Relaxed surfaces of La3BiO2 (I4/mmm)

Miller indices refer to the conventional cell with roughly a = 4.9 Å, c = 12.3 Å. A slab's termination, or an adsorbate's site, needn't be the most stable one. Unless it was free, the lattice is the bulk crystal's, which may come from another functional.

A (001) slab (2 Bi, 6 La and 4 O atoms), relaxed in RPBE with the first 6 atoms held:
12
Lattice="4.8892 0 0 0 4.8892 0 0 0 25.6027" pbc="T T F"
O 2.445 2.445 10.29
La 2.445 0 10.928
La 0 2.445 10.928
O 0 0 11.566
La 0 0 14.036
Bi 2.445 2.445 14.036
La 2.445 2.445 7.944
Bi 0 0 8.029
O 0 0 16.927
La 2.445 0 16.982
La 0 2.445 16.982
O 2.445 2.445 17.579

A (001) slab (2 Bi, 6 La and 4 O atoms), relaxed in RPBE with the first 7 atoms held:
12
Lattice="4.8892 0 0 0 4.8892 0 0 0 25.6027" pbc="T T F"
O 2.445 2.445 6.774
O 0 0 7.426
La 2.445 0 7.371
La 0 2.445 7.371
La 0 0 10.316
Bi 2.445 2.445 10.316
O 0 0 12.786
La 2.445 0 13.38
La 0 2.445 13.38
O 2.445 2.445 14.149
Bi 0 0 16.328
La 2.445 2.445 16.432

A (001) slab with H added as an adsorbate (4 Bi, 1 H, 12 La and 8 O atoms), relaxed in RPBE with the first 16 atoms held:
25
Lattice="4.8892 4.8892 0 -4.8892 4.8892 0 0 0 25.6027" pbc="T T F"
La -2.445 2.445 6.694
La 2.445 2.445 6.694
Bi 0 0 6.779
Bi 0 4.889 6.779
O -2.445 2.445 9.04
O 2.445 2.445 9.04
La 0 2.445 9.678
La -2.445 4.889 9.678
La 2.445 4.889 9.678
La 0 7.334 9.678
O 0 0 10.316
O 0 4.889 10.316
La 0 0 12.786
Bi -2.445 2.445 12.786
Bi 2.445 2.445 12.786
La 0 4.889 12.786
O 0 4.933 15.283
La 0 7.721 15.836
La 0 1.993 15.906
O -2.441 7.291 16.501
O 2.441 7.291 16.501
La -1.972 4.846 16.649
La 1.972 4.846 16.649
O 0 9.758 16.924
H 0 3.797 17.63

A (001) slab with H added as an adsorbate (4 Bi, 1 H, 12 La and 8 O atoms), relaxed in RPBE with the first 16 atoms held:
25
Lattice="4.8892 4.8892 0 -4.8892 4.8892 0 0 0 25.6027" pbc="T T F"
La -2.445 2.445 6.694
La 2.445 2.445 6.694
Bi 0 0 6.779
Bi 0 4.889 6.779
O -2.445 2.445 9.04
O 2.445 2.445 9.04
La 0 2.445 9.678
La -2.445 4.889 9.678
La 2.445 4.889 9.678
La 0 7.334 9.678
O 0 0 10.316
O 0 4.889 10.316
La 0 0 12.786
Bi -2.445 2.445 12.786
Bi 2.445 2.445 12.786
La 0 4.889 12.786
O 0 0 15.048
La 0 2.405 15.991
La -2.484 4.889 15.991
O 0 4.889 15.955
La 2.484 4.889 15.991
La 0 7.374 15.991
O -2.445 2.445 16.496
O 2.445 2.445 16.496
H 0 0 17.504

A (001) slab with H added as an adsorbate (4 Bi, 1 H, 12 La and 8 O atoms), relaxed in RPBE with the first 16 atoms held:
25
Lattice="4.8892 4.8892 0 -4.8892 4.8892 0 0 0 25.6027" pbc="T T F"
La -2.445 2.445 6.694
La 2.445 2.445 6.694
Bi 0 0 6.779
Bi 0 4.889 6.779
O -2.445 2.445 9.04
O 2.445 2.445 9.04
La 0 2.445 9.678
La -2.445 4.889 9.678
La 2.445 4.889 9.678
La 0 7.334 9.678
O 0 0 10.316
O 0 4.889 10.316
La 0 0 12.786
Bi -2.445 2.445 12.786
Bi 2.445 2.445 12.786
La 0 4.889 12.786
O 0.013 0.344 15.249
La -1.944 5.243 15.726
La 2.052 5.832 15.986
La 0.358 2.465 16.371
O -2.549 3.227 16.603
O 2.327 3.549 16.693
O -0.097 6.229 16.739
La -0.148 8.539 16.994
H 3.897 5.848 17.714

A (001) slab with H added as an adsorbate (4 Bi, 1 H, 12 La and 8 O atoms), relaxed in RPBE with the first 16 atoms held:
25
Lattice="4.8892 4.8892 0 -4.8892 4.8892 0 0 0 25.6027" pbc="T T F"
La -2.445 2.445 6.694
La 2.445 2.445 6.694
Bi 0 0 6.779
Bi 0 4.889 6.779
O -2.445 2.445 9.04
O 2.445 2.445 9.04
La 0 2.445 9.678
La -2.445 4.889 9.678
La 2.445 4.889 9.678
La 0 7.334 9.678
O 0 0 10.316
O 0 4.889 10.316
La 0 0 12.786
Bi -2.445 2.445 12.786
Bi 2.445 2.445 12.786
La 0 4.889 12.786
La -2.445 4.889 15.568
La 2.445 4.889 15.568
O 0 0.03 15.665
O 0 4.86 15.665
La 0 7.334 16.025
O -2.412 7.334 16.32
O 2.412 7.334 16.32
La 0 2.445 16.521
H 0 2.445 18.691

A (001) slab (4 Bi, 12 La and 8 O atoms), relaxed in RPBE with the first 16 atoms held:
24
Lattice="4.8892 4.8892 0 -4.8892 4.8892 0 0 0 25.6027" pbc="T T F"
La -2.445 2.445 6.694
La 2.445 2.445 6.694
Bi 0 0 6.779
Bi 0 4.889 6.779
O -2.445 2.445 9.04
O 2.445 2.445 9.04
La 0 2.445 9.678
La -2.445 4.889 9.678
La 2.445 4.889 9.678
La 0 7.334 9.678
O 0 0 10.316
O 0 4.889 10.316
La 0 0 12.786
Bi -2.445 2.445 12.786
Bi 2.445 2.445 12.786
La 0 4.889 12.786
O -0.053 0.309 15.28
La -1.943 5.179 15.792
La 1.975 5.672 15.86
La 0.221 2.416 16.4
O -2.116 2.998 16.538
O 2.355 3.447 16.65
O -0.092 6.077 16.88
La -0.25 8.38 16.887

A (001) slab with OH added as an adsorbate (4 Bi, 1 H, 12 La and 9 O atoms), relaxed in RPBE with the first 16 atoms held:
26
Lattice="4.8892 4.8892 0 -4.8892 4.8892 0 0 0 25.6027" pbc="T T F"
La -2.445 2.445 6.694
La 2.445 2.445 6.694
Bi 0 0 6.779
Bi 0 4.889 6.779
O -2.445 2.445 9.04
O 2.445 2.445 9.04
La 0 2.445 9.678
La -2.445 4.889 9.678
La 2.445 4.889 9.678
La 0 7.334 9.678
O 0 0 10.316
O 0 4.889 10.316
La 0 0 12.786
Bi -2.445 2.445 12.786
Bi 2.445 2.445 12.786
La 0 4.889 12.786
O -0.069 4.919 15.246
O 4.847 4.877 15.336
La 0.727 2.354 15.848
La 2.391 5.575 15.767
La -2.383 4.248 15.853
La -0.706 7.38 16.02
O 2.322 3.653 16.843
O 1.367 7.372 16.812
O -2.375 5.854 17.517
H -2.433 6.187 18.424

A (001) slab with OH added as an adsorbate (4 Bi, 1 H, 12 La and 9 O atoms), relaxed in RPBE with the first 16 atoms held:
26
Lattice="4.8892 4.8892 0 -4.8892 4.8892 0 0 0 25.6027" pbc="T T F"
La -2.445 2.445 6.694
La 2.445 2.445 6.694
Bi 0 0 6.779
Bi 0 4.889 6.779
O -2.445 2.445 9.04
O 2.445 2.445 9.04
La 0 2.445 9.678
La -2.445 4.889 9.678
La 2.445 4.889 9.678
La 0 7.334 9.678
O 0 0 10.316
O 0 4.889 10.316
La 0 0 12.786
Bi -2.445 2.445 12.786
Bi 2.445 2.445 12.786
La 0 4.889 12.786
O 0 0 15.063
O 0 4.889 15.8
La 0 2.397 16.017
La -2.492 4.889 16.017
La 2.492 4.889 16.017
La 0 7.382 16.017
O -2.445 2.445 16.51
O 2.445 2.445 16.51
O 0 0 17.549
H 0 0 18.522

A (001) slab with OH added as an adsorbate (4 Bi, 1 H, 12 La and 9 O atoms), relaxed in RPBE with the first 14 atoms held:
26
Lattice="4.8892 4.8892 0 -4.8892 4.8892 0 0 0 25.6027" pbc="T T F"
O -2.445 2.445 6.774
O 2.445 2.445 6.774
O 0 0 7.426
La 0 2.445 7.371
La -2.445 4.889 7.371
O 0 4.889 7.426
La 2.445 4.889 7.371
La 0 7.334 7.371
La 0 0 10.316
Bi -2.445 2.445 10.316
Bi 2.445 2.445 10.316
La 0 4.889 10.316
O 0 0 12.786
O 0 4.889 12.786
La 0.022 2.445 13.462
La -2.445 4.912 13.462
La 2.444 4.867 13.462
La -0.023 7.334 13.462
O 2.444 2.446 14.055
O -2.445 2.445 14.217
Bi 0 0.001 16.281
Bi -0.001 4.891 16.281
La -2.445 2.445 16.491
La 2.444 2.447 16.836
O 2.438 2.457 18.958
H 2.43 2.466 19.924

A (001) slab (4 Bi, 12 La and 8 O atoms), relaxed in RPBE with the first 16 atoms held:
24
Lattice="4.8892 4.8892 0 -4.8892 4.8892 0 0 0 25.6027" pbc="T T F"
La -2.445 2.445 6.694
La 2.445 2.445 6.694
Bi 0 0 6.779
Bi 0 4.889 6.779
O -2.445 2.445 9.04
O 2.445 2.445 9.04
La 0 2.445 9.678
La -2.445 4.889 9.678
La 2.445 4.889 9.678
La 0 7.334 9.678
O 0 0 10.316
O 0 4.889 10.316
La 0 0 12.786
Bi -2.445 2.445 12.786
Bi 2.445 2.445 12.786
La 0 4.889 12.786
O -0.036 5.016 15.339
O 4.758 4.911 15.361
La 0.71 2.259 15.784
La -2.283 4.167 15.773
La 2.347 5.521 15.89
La -0.642 7.417 15.906
O 2.332 3.474 16.842
O 1.408 7.427 16.853

A (001) slab with H added as an adsorbate (4 Bi, 1 H, 12 La and 8 O atoms), relaxed in RPBE with the first 16 atoms held:
25
Lattice="4.8892 4.8892 0 -4.8892 4.8892 0 0 0 25.6027" pbc="T T F"
La -2.445 2.445 6.694
La 2.445 2.445 6.694
Bi 0 0 6.779
Bi 0 4.889 6.779
O -2.445 2.445 9.04
O 2.445 2.445 9.04
La 0 2.445 9.678
La -2.445 4.889 9.678
La 2.445 4.889 9.678
La 0 7.334 9.678
O 0 0 10.316
O 0 4.889 10.316
La 0 0 12.786
Bi -2.445 2.445 12.786
Bi 2.445 2.445 12.786
La 0 4.889 12.786
O -0.085 4.998 15.281
O 4.82 4.937 15.351
La -2.39 4.276 15.727
La 2.371 5.616 15.787
La 0.715 2.372 15.856
La -0.706 7.418 16.081
O 2.312 3.676 16.84
O 1.404 7.449 16.824
H -2.461 6.024 17.191

A (001) slab (4 Bi, 12 La and 8 O atoms), relaxed in r2SCAN:
24
Lattice="4.8346 0 0 0 9.6692 0 0 0 29.2098" pbc="T T F"
O 0 1.16 7.904
La 2.417 0.49 8.155
La 0 3.166 8.668
O 2.417 2.498 9.061
La 2.417 7.299 11.456
La 2.417 2.363 11.556
Bi 0 0.002 11.686
Bi 0 4.828 11.809
O 2.417 7.252 13.783
O 2.417 2.433 13.954
La 0 2.419 14.618
La 2.417 4.835 14.633
La 0 7.252 14.576
La 2.417 9.668 14.591
O 0 9.654 15.256
O 0 4.835 15.427
Bi 2.417 7.259 17.401
Bi 2.417 2.415 17.524
La 0 0.055 17.654
La 0 4.787 17.754
O 0 9.589 20.149
La 2.417 8.921 20.542
La 0 1.927 21.054
O 2.417 1.257 21.306

A (001) slab with BiLa beyond the crystal's formula (3 Bi, 7 La and 4 O atoms), relaxed in r2SCAN:
14
Lattice="4.8346 0 0 0 4.8346 0 0 0 27.9371" pbc="T T F"
La 2.417 2.417 7.856
Bi 0 0 8.039
O 2.417 2.417 10.133
La 2.417 0 10.879
La 0 2.417 10.879
O 0 0 11.564
La 0 0 13.969
Bi 2.417 2.417 13.969
O 0 0 16.373
La 2.417 0 17.059
La 0 2.417 17.059
O 2.417 2.417 17.805
Bi 0 0 19.898
La 2.417 2.417 20.081

A (001) slab with La2 beyond the crystal's formula (4 Bi, 14 La and 8 O atoms), relaxed in r2SCAN:
26
Lattice="4.8346 0 0 0 9.6692 0 0 0 27.9371" pbc="T T F"
La 2.417 2.357 7.903
La 2.417 7.313 7.903
Bi 0 0 8.066
O 2.417 2.406 10.148
O 2.417 7.263 10.148
La 2.417 0 10.893
La 0 2.421 10.905
La 2.417 4.835 10.852
La 0 7.248 10.905
O 0 4.835 11.539
O 0 0 11.586
La 0 0 13.969
Bi 2.417 2.408 13.969
La 0 4.835 13.969
Bi 2.417 7.261 13.969
O 0 0 16.351
O 0 4.835 16.398
La 2.417 0 17.044
La 0 2.421 17.032
La 0 7.248 17.032
La 2.417 4.835 17.085
O 2.417 2.406 17.789
O 2.417 7.263 17.789
Bi 0 0 19.871
La 2.417 2.357 20.034
La 2.417 7.313 20.034

A (001) slab with N added as an adsorbate (4 Bi, 12 La, 1 N and 8 O atoms), relaxed in RPBE with the first 16 atoms held:
25
Lattice="4.8892 4.8892 0 -4.8892 4.8892 0 0 0 25.6027" pbc="T T F"
La -2.445 2.445 6.694
La 2.445 2.445 6.694
Bi 0 0 6.779
Bi 0 4.889 6.779
O -2.445 2.445 9.04
O 2.445 2.445 9.04
La 0 2.445 9.678
La -2.445 4.889 9.678
La 2.445 4.889 9.678
La 0 7.334 9.678
O 0 0 10.316
O 0 4.889 10.316
La 0 0 12.786
Bi -2.445 2.445 12.786
Bi 2.445 2.445 12.786
La 0 4.889 12.786
O 0.046 4.653 15.158
La -2.111 3.71 15.982
La 1.523 2.806 16.106
N -0.551 2.221 16.893
O -2.048 5.848 16.985
La 0.224 6.06 17.05
O 0.59 8.305 17.011
O 2.089 4.643 17.489
La 4.233 5.16 17.943

A (321) slab (8 Bi, 24 La and 16 O atoms), relaxed in r2SCAN with the first 19 atoms held:
48
Lattice="7.035 0 0 -1.2711 15.3252 0 0 0 26.9013" pbc="T T F"
Bi 3.713 5.062 11.417
La 2.246 14.181 11.75
O -0.079 6.82 11.819
La 2.051 7.975 12.083
O 4.182 9.13 12.347
La 1.856 1.769 12.416
Bi 0.39 10.888 12.75
La 0.195 4.681 13.083
O 3.633 12.645 13.152
La 5.764 13.8 13.416
La 5.569 7.594 13.749
O 0.86 14.955 13.68
Bi 5.374 1.387 14.083
La 3.908 10.506 14.416
O 1.582 3.145 14.485
La 3.713 4.3 14.749
O 5.843 5.455 15.013
La 2.246 13.419 15.082
Bi 2.051 7.212 15.416
La 3.715 5.623 8.129
O 1.875 4.218 8.282
O 5.653 6.528 8.696
Bi 2.097 8.544 8.848
La 1.88 2.102 8.994
La 0.492 11.574 9.33
La 0.318 5.297 9.644
O 5.622 10.452 9.594
Bi -1.161 14.55 10.133
La 5.586 8.251 10.224
O 2.319 12.551 10.164
O 3.292 1.126 10.623
La 5.401 2.083 10.782
O 0.553 3.137 10.859
La 4.003 11.255 10.98
La 1.666 1.139 15.845
O 5.405 8.864 15.752
La 0.362 10.127 16.169
O 2.494 11.283 16.232
La 0.145 4.517 16.607
Bi 5.711 13.137 16.628
O 2.002 14.924 16.868
La 5.301 0.838 17.449
La 4.522 7.627 17.406
O 0.28 2.351 17.533
Bi 3.83 3.918 18.021
La 3.536 11.305 18.214
La 0.999 14.093 18.731
La 1.468 2.275 19.409

A (107) slab (14 Bi, 42 La and 28 O atoms), relaxed in r2SCAN:
84
Lattice="9.6692 0 0 -2.4173 18.0036 0 0 0 27.1978" pbc="T T F"
La 7.254 17.953 7.927
La 2.392 5.07 8.401
La 7.286 5.07 8.405
La 4.849 7.589 8.477
O 4.839 5.29 8.727
O 0.004 5.395 8.701
Bi -0.038 15.772 8.861
Bi 4.877 15.781 8.858
O 2.466 7.352 9.034
O 7.211 7.363 9.05
La -0.002 7.672 9.016
La 2.416 13.424 9.38
La 7.262 13.41 9.469
O 0.002 0.7 10.019
La 0.004 3.306 10.086
O 4.836 1.14 10.255
O 2.435 3.659 10.343
O 7.239 3.657 10.344
Bi 0.004 11.057 10.401
Bi 4.833 11.284 10.42
La 2.519 1.056 10.46
La 7.152 1.059 10.454
La 4.836 3.633 10.465
La 2.696 8.777 11.133
La 6.988 8.815 11.157
La 2.421 16.826 11.332
O 2.399 14.154 11.476
La 7.247 16.779 11.47
O 7.27 14.175 11.585
O -0.037 17.092 12.082
O 4.867 17.097 12.08
Bi 0.001 6.758 12.288
La 0.034 14.543 12.275
La 4.8 14.53 12.278
Bi 4.841 6.584 12.505
La 2.353 4.282 12.904
La 7.32 4.281 12.902
La 2.413 12.184 13.088
La 7.256 12.273 13.269
O 2.471 9.705 13.365
O 7.202 9.723 13.408
Bi 0 2.1 13.599
Bi 4.835 2.1 13.599
O 0.049 12.481 13.79
O 4.781 12.499 13.833
La -0.005 9.931 13.929
La 4.839 10.019 14.11
La -0.068 17.922 14.296
La 4.899 17.921 14.294
Bi 2.411 15.62 14.693
La 2.452 7.673 14.919
La 7.218 7.66 14.923
Bi 7.25 15.445 14.91
O 2.385 5.107 15.118
O 7.288 5.111 15.116
O -0.018 8.028 15.613
La 0.005 5.425 15.728
O 4.853 8.05 15.722
La 4.831 5.377 15.866
La 0.264 13.388 16.041
La 4.556 13.426 16.065
La 4.833 0.567 16.732
La 2.518 3.141 16.744
La 7.15 3.144 16.738
Bi 2.418 10.919 16.778
Bi 7.248 11.146 16.797
O 2.43 0.542 16.853
O 7.234 0.54 16.855
O 4.833 3.06 16.943
La -0.004 0.894 17.112
O -0.002 3.5 17.179
La -0.01 8.794 17.729
La 4.836 8.779 17.817
O 0.041 14.84 18.148
La 7.254 14.531 18.182
O 4.786 14.852 18.163
Bi 2.375 6.422 18.34
Bi 7.29 6.432 18.337
O 7.248 16.808 18.496
O 2.413 16.914 18.471
La 2.403 14.614 18.72
La -0.034 17.134 18.792
La 4.86 17.134 18.797
La -0.002 4.251 19.27

A (215) slab (14 Bi, 42 La and 28 O atoms), relaxed in r2SCAN:
84
Lattice="9.8101 0 0 -2.1028 18.043 0 0 0 27.0069" pbc="T T F"
La 4.947 17.521 8.024
La 1.253 16.607 8.132
O 7.504 5.181 8.21
La 6.978 7.365 8.288
O 1.566 14.396 8.31
Bi 6.993 15.021 8.724
Bi 3.498 6.035 8.847
La -0.136 5.146 8.92
La 3.637 14.065 9.181
O -0.68 7.382 9.309
La 5.981 3.831 9.383
La -0.073 13.197 9.448
O 3.469 16.576 9.471
O 2.505 0.233 9.59
O 6.429 9.195 9.613
La 2.36 2.596 9.765
La 6.236 11.606 9.915
Bi 8.287 1.552 10.274
Bi 2.337 10.729 10.324
La -1.111 9.575 10.432
La 4.58 0.413 10.84
La -1.279 17.232 10.884
O 1.087 4.694 10.952
La 4.72 8.358 11.047
O 4.457 2.949 11.09
O 8.35 12.087 11.155
O 5.037 13.647 11.237
La 1.086 7.239 11.254
La 4.867 16.16 11.565
Bi 7.025 5.917 11.912
Bi 1.187 15.032 12.072
La 3.336 4.857 12.202
La 7.251 13.908 12.337
La -0.293 3.669 12.564
O 3.237 7.36 12.636
O 0.046 9.14 12.636
O 7.177 16.36 12.674
La 3.589 12.702 12.817
O 6.05 0.103 12.853
La 5.763 2.568 13.139
La -0.11 11.597 13.108
Bi 2.103 1.388 13.503
Bi 5.956 10.41 13.503
La 8.253 0.209 13.868
La 2.213 9.222 13.899
O 7.966 2.674 14.154
La 8.324 8.118 14.189
O 4.736 4.459 14.333
O 2.057 11.679 14.371
O -1.134 13.46 14.371
La 2.396 17.151 14.443
La 4.662 6.912 14.669
La -1.233 15.963 14.805
Bi 0.916 5.788 14.935
Bi 4.888 14.902 15.095
La 7.046 4.659 15.442
O 6.876 7.173 15.77
La 1.016 13.581 15.753
O 3.563 8.733 15.852
O 7.456 17.871 15.917
La 7.193 12.462 15.96
La 3.382 3.588 16.122
O 1.016 16.126 16.055
La 9.436 2.364 16.167
La 3.214 11.245 16.574
Bi 5.728 1.225 16.733
Bi -0.234 10.09 16.683
La 5.677 9.214 17.092
La 1.846 0.181 17.242
O 1.701 2.544 17.417
O 5.484 11.624 17.394
O 8.444 4.243 17.536
La 2.175 7.623 17.559
La 5.932 16.989 17.624
O 2.782 13.438 17.698
La 8.276 6.755 17.826
La 2.239 15.674 18.087
Bi -1.396 14.785 18.16
Bi 4.92 5.799 18.283
O 0.537 6.424 18.697
La 4.935 13.455 18.719
O 4.408 15.639 18.796
La 0.85 4.213 18.875
La 6.966 3.299 18.982

A (103) slab (10 Bi, 30 La and 20 O atoms), relaxed in r2SCAN:
60
Lattice="4.8346 0 0 0 19.0153 0 0 0 31.2726" pbc="T T F"
La 0 19.004 8.074
La 0 3.85 8.681
La 2.417 13.562 8.981
O 2.417 4.071 9.281
O 0 13.425 9.388
La 0 11.05 9.524
Bi 0 7.619 9.59
Bi 2.417 17.278 9.581
O 0 1.511 9.731
O 2.417 11.334 9.691
La 2.417 1.933 10.32
La 2.417 5.803 10.893
La 0 15.347 10.966
La 2.417 9.665 11.499
La 0 0.138 11.902
O 0 10.306 11.894
O 2.417 0.507 12.431
Bi 0 3.908 12.535
O 2.417 7.423 12.744
Bi 2.417 13.684 12.7
O 0 16.896 12.897
La 0 7.896 13.196
La 2.417 17.238 13.339
La 0 11.658 13.891
La 2.417 2.122 14.209
La 2.417 5.884 14.701
La 0 15.484 14.938
O 0 6.381 15.22
Bi 2.417 9.818 15.45
O 2.417 15.953 15.464
Bi 0 0.267 15.823
O 0 13.147 15.809
O 2.417 3.704 16.052
La 2.417 13.617 16.334
La 0 4.201 16.572
La 0 7.963 17.064
La 2.417 17.443 17.381
La 0 11.862 17.934
La 2.417 2.189 18.077
O 2.417 12.204 18.376
O 0 2.662 18.529
Bi 0 15.416 18.573
Bi 2.417 6.177 18.738
O 0 9.578 18.842
La 2.417 9.947 19.371
O 2.417 18.795 19.379
La 0 0.42 19.773
La 2.417 13.753 20.306
La 0 4.282 20.38
La 0 8.152 20.953
O 2.417 8.574 21.542
O 0 17.766 21.581
Bi 2.417 2.466 21.683
Bi 0 11.822 21.692
La 2.417 18.05 21.748
O 2.417 15.676 21.885
O 0 6.014 21.991
La 0 15.538 22.291
La 2.417 6.235 22.592
La 2.417 10.096 23.198

A (217) slab (16 Bi, 48 La and 32 O atoms), relaxed in r2SCAN:
96
Lattice="10.8105 0 0 2.1621 19.5007 0 0 0 26.5473" pbc="T T F"
Bi 2.343 15.212 8.123
La 7.444 1.273 8.226
La 8.478 11.046 8.203
O 9.501 0.394 8.328
O 10.567 10.224 8.314
La 4.339 6.783 8.622
La 5.335 16.464 8.612
La 10.825 2.146 8.933
La 11.842 12.05 8.907
O 8.673 3.124 9.035
O 9.654 12.88 9.114
Bi 7.571 7.472 9.288
Bi 8.631 17.204 9.353
O 5.61 1.928 9.484
La 3.527 3.123 9.514
O 6.691 11.653 9.523
La 4.544 12.845 9.597
La 11.946 18.002 9.64
La 10.836 8.427 9.761
La 6.577 4.107 10.039
La 7.608 13.799 10.142
O 4.255 5.413 10.391
O 5.365 15.117 10.461
Bi 3.225 9.284 10.579
Bi 4.3 18.989 10.573
O 1.054 3.489 10.678
La 9.72 4.838 10.711
O 2.06 13.149 10.819
La 10.753 14.587 10.785
La 5.378 0.312 11.223
La 6.481 10.035 11.242
La 2.071 5.622 11.561
La 3.159 15.307 11.57
O 10.797 6.99 11.679
O 11.869 16.69 11.675
Bi 8.686 1.005 12.014
O 7.57 5.236 12.048
Bi 9.758 10.771 12.116
O 8.633 14.97 12.143
La 5.403 6.438 12.279
La 6.499 16.215 12.279
La 1.111 2.025 12.595
La 2.15 11.765 12.677
La 8.677 7.271 12.889
La 9.751 17.052 12.924
O 6.495 8.509 13.118
O 7.571 18.323 13.12
Bi 4.324 2.845 13.274
Bi 5.405 12.575 13.273
O 3.234 6.911 13.429
O 4.321 16.597 13.428
La 2.141 17.869 13.623
La 1.052 8.149 13.658
La 7.579 3.655 13.87
La 8.618 13.395 13.953
La 4.327 8.982 14.268
La 5.393 18.705 14.268
O 1.097 0.45 14.405
Bi 10.782 4.649 14.432
O 2.159 10.184 14.499
Bi 11.854 14.415 14.533
O 9.743 8.43 14.869
O 10.833 18.23 14.872
La 6.571 0.113 14.977
La 7.658 9.798 14.986
La 3.248 5.385 15.305
La 4.352 15.108 15.324
O 7.67 2.271 15.729
La 9.787 0.833 15.762
La 10.82 10.582 15.836
O 8.676 11.931 15.869
Bi 6.505 6.136 15.969
Bi 7.591 15.932 15.974
O 4.365 0.303 16.087
O 5.475 10.007 16.157
La 2.122 1.621 16.405
La 3.152 11.313 16.509
La 9.704 6.993 16.786
La 10.756 16.918 16.907
La 5.186 2.575 16.95
O 3.039 3.767 17.024
La 6.203 12.297 17.033
O 4.12 13.492 17.063
Bi 3.261 17.717 17.194
Bi 2.159 7.948 17.259
O 10.886 2.54 17.434
O 11.867 12.296 17.512
La 8.698 3.37 17.64
La 9.715 13.274 17.615
La 5.391 8.637 17.925
La 6.556 18.457 17.935
O 9.973 5.196 18.233
O 11.039 15.026 18.22
La 1.251 4.374 18.345
La 2.286 14.147 18.321
Bi 7.386 0.208 18.425

A (101) slab (6 Bi, 18 La and 12 O atoms), relaxed in r2SCAN:
36
Lattice="7.035 0 0 3.3224 9.0805 0 0 0 29.1381" pbc="T T F"
Bi 8.845 7.093 8.086
La 3.445 3.99 8.846
La 5.103 8.216 8.843
O 3.339 1.677 9.312
O 4.944 5.959 9.363
La 5.34 0.697 10.017
La 7.007 5.087 10.054
O 2.189 4.313 10.917
O 3.852 8.93 10.888
La 1.886 1.854 11.154
La 3.431 6.483 11.206
Bi 7.039 7.736 12.276
Bi 5.453 3.175 12.392
La 1.87 4.443 13.437
La 3.513 9.022 13.43
O 1.6 1.993 13.686
O 3.234 6.529 13.727
La 3.713 1.216 14.569
La 5.374 5.756 14.569
O 7.514 4.982 15.411
O 5.825 0.439 15.452
La 7.235 2.49 15.708
La 8.878 7.069 15.701
Bi 5.294 8.337 16.746
Bi 3.708 3.776 16.862
La 7.317 5.029 17.932
La 5.539 0.577 17.984
O 8.559 7.199 18.221
O 6.896 2.581 18.25
La 2.085 1.734 19.121
La 3.74 6.424 19.084
O 4.086 0.754 19.826
O 5.804 5.553 19.776
La 5.644 3.296 20.295
La 7.302 7.522 20.292
Bi 1.903 4.419 21.052

A (103) slab (5 Bi, 15 La and 10 O atoms), relaxed in r2SCAN with the first 13 atoms held:
30
Lattice="4.8346 0 0 -2.4173 9.5076 0 0 0 30.491" pbc="T T F"
O 2.417 0.022 12.024
La 0 0.433 12.51
La 0 4.265 13.291
La 0 8.097 14.073
O 2.417 8.508 14.558
Bi 2.417 2.421 14.855
O 0 5.842 15.151
La 2.417 6.253 15.636
La 0 0.577 16.418
La 0 4.409 17.2
O 2.417 4.821 17.685
Bi 0 8.241 17.981
O 0 2.154 18.278
La 2.417 6.07 8.246
O 0 5.923 8.636
Bi 0 0.146 8.913
La 0 3.555 8.903
O 2.417 3.869 9.01
La 0 7.843 10.271
La 2.417 2.272 10.91
O 0 2.848 11.286
Bi 2.417 6.197 11.969
La 2.417 2.567 18.784
La 2.417 6.302 19.681
La 0 0.665 20.285
O 2.417 1.074 20.874
Bi 0 4.339 21.063
O 2.417 8.006 21.288
La 0 8.252 21.91
La 2.417 2.566 22.557

A (105) slab (10 Bi, 30 La and 20 O atoms), relaxed in r2SCAN with the first 18 atoms held:
60
Lattice="4.8346 0 0 0 27.1211 0 0 0 26.6004" pbc="T T F"
La 0 2.027 11.656
La 2.417 15.588 11.656
Bi 2.417 7.73 12.204
Bi 0 21.291 12.204
La 0 13.433 12.752
La 2.417 26.994 12.752
O 0 0.161 13.319
La 0 5.576 13.3
O 0 10.99 13.281
O 2.417 13.722 13.319
La 2.417 19.136 13.3
O 2.417 24.551 13.281
La 2.417 11.279 13.848
La 0 24.839 13.848
Bi 2.417 3.421 14.396
Bi 0 16.982 14.396
La 0 9.124 14.944
La 2.417 22.685 14.944
Bi 0 2.684 8.217
La 2.417 8.556 8.695
La 0 21.961 8.693
La 2.417 19.4 8.843
La 2.417 0.582 8.936
La 0 6.022 9.041
La 0 14.198 9.025
O 0 19.659 9.01
O 2.417 6.23 9.055
O 0 8.417 9.066
O 2.417 21.763 9.098
Bi 2.417 12.119 10.103
Bi 0 25.566 10.154
La 2.417 4.159 10.48
La 0 17.809 10.631
O 2.417 1.603 11.003
O 0 15.24 10.985
O 2.417 18.17 10.988
O 0 4.63 11.109
La 0 9.899 11.075
La 2.417 23.351 11.081
La 0 1.361 15.519
La 2.417 14.813 15.525
O 2.417 20.082 15.491
O 0 6.542 15.613
O 2.417 9.472 15.615
O 0 23.109 15.597
La 2.417 6.903 15.969
La 0 20.553 16.12
Bi 2.417 26.267 16.446
Bi 0 12.593 16.497
O 0 2.949 17.503
O 2.417 16.295 17.534
O 0 18.482 17.546
O 2.417 5.053 17.591
La 2.417 10.514 17.575
La 2.417 18.69 17.559
La 0 24.13 17.665
La 0 5.312 17.758
La 2.417 2.751 17.907
La 0 16.156 17.906
Bi 2.417 22.028 18.384

A (001) slab (3 Bi, 9 La and 6 O atoms), relaxed in r2SCAN with the first 6 atoms held:
18
Lattice="4.8346 0 0 0 4.8346 0 0 0 31.6477" pbc="T T F"
O 2.417 2.417 13.969
La 2.417 0 14.605
La 0 2.417 14.605
O 0 0 15.241
La 0 0 17.679
Bi 2.417 2.417 17.679
O 0 0 7.977
La 2.417 0 8.49
La 0 2.417 8.49
O 2.417 2.417 8.935
Bi 0 0 11.495
La 2.417 2.417 11.544
O 0 0 20.067
La 2.417 0 20.756
La 0 2.417 20.756
O 2.417 2.417 21.509
Bi 0 0 23.595
La 2.417 2.417 23.782
